Relaxed crystal structures

AlCl2F (Immm), relaxed in r2SCAN+rVV10:
{"group": "Immm", "cell": {"a": 3.334, "b": 3.626, "c": 11.881}, "sites": [["Al", "2a", 0, 0, 0], ["Cl", "4j", 0.5, 0, 0.1351], ["F", "2d", 0.5, 0, 0.5]]}

KAlF4 (P4/mbm), relaxed in r2SCAN+rVV10:
{"group": "P4/mbm", "cell": {"a": 4.995, "c": 6.127}, "sites": [["Al", "2a", 0, 0, 0], ["K", "2c", 0, 0.5, 0.5], ["F", "4e", 0, 0, 0.2882], ["F", "4g", 0.3091, 0.8091, 0]]}

KNiAlF6 (Imma), relaxed in r2SCAN+rVV10:
{"group": "Imma", "cell": {"a": 6.959, "b": 6.986, "c": 9.83}, "sites": [["Al", "4a", 0, 0, 0], ["Ni", "4c", 0.25, 0.25, 0.25], ["K", "4e", 0, 0.25, 0.6221], ["F", "4e", 0, 0.25, 0.9568], ["F", "4e", 0, 0.25, 0.3431], ["F", "16j", 0.1833, 0.0332, 0.1251]]}

KNiAlF6 (P312), relaxed in r2SCAN+rVV10:
{"group": "P312", "cell": {"a": 5.082, "c": 5.647}, "sites": [["K", "1a", 0, 0, 0], ["Ni", "1d", "1/3", "2/3", 0.5], ["Al", "1f", "2/3", "1/3", 0.5], ["F", "6l", 0.3863, 0.0276, 0.3177]]}

KNiAlF6 (C2/m), relaxed in r2SCAN+rVV10:
{"group": "C2/m", "cell": {"a": 7.489, "b": 5.748, "c": 6.849, "beta": 124.72}, "sites": [["Al", "2a", 0, 0, 0], ["Ni", "2b", 0, 0.5, 0], ["K", "2c", 0, 0, 0.5], ["F", "4i", 0.2313, 0, -0.0128], ["F", "8j", 0.1196, 0.2286, 0.2244]]}

K2AlF5 (P4/mmm), relaxed in r2SCAN+rVV10:
{"group": "P4/mmm", "cell": {"a": 5.835, "c": 3.678}, "sites": [["Al", "1a", 0, 0, 0], ["F", "1b", 0, 0, 0.5], ["F", "4j", 0.2163, 0.2163, 0], ["K", "2e", 0, 0.5, 0.5]]}

MnAlF5 (Cmcm), relaxed in r2SCAN+rVV10:
{"group": "Cmcm", "cell": {"a": 3.581, "b": 9.844, "c": 9.451}, "sites": [["Mn", "4a", 0, 0, 0], ["Al", "4c", 0.5, 0.2043, 0.25], ["F", "4c", 0, 0.1922, 0.25], ["F", "8f", 0.5, 0.071, 0.1152], ["F", "8f", 0.5, 0.3287, 0.1154]]}

KBeAlF6 (C2), relaxed in r2SCAN+rVV10:
{"group": "C2", "cell": {"a": 6.182, "b": 6.62, "c": 6.853, "beta": 123.75}, "sites": [["Al", "2a", 0, 0, 0], ["Be", "2a", 0, 0.3899, 0], ["K", "2b", 0, 0.0687, 0.5], ["F", "4c", 0.2934, 1.0207, -0.0047], ["F", "4c", 0.1238, 0.2321, 0.2028], ["F", "4c", 0.1474, 0.8474, 0.2442]]}
